Relaxed crystal structures

Ti5Si5Se4S (P4/n), relaxed in r2SCAN:
{"group": "P4/n", "origin": 2, "cell": {"a": 7.704, "c": 8.231}, "sites": [["Si", "2a", 0.25, 0.75, 0], ["Si", "8g", 0.4502, 0.3503, 0.0019], ["Ti", "2c", 0.25, 0.25, 0.2464], ["Ti", "8g", 0.6524, 0.4552, 0.2466], ["S", "2c", 0.25, 0.25, 0.6479], ["Se", "8g", 0.6509, 0.451, 0.6323]]}
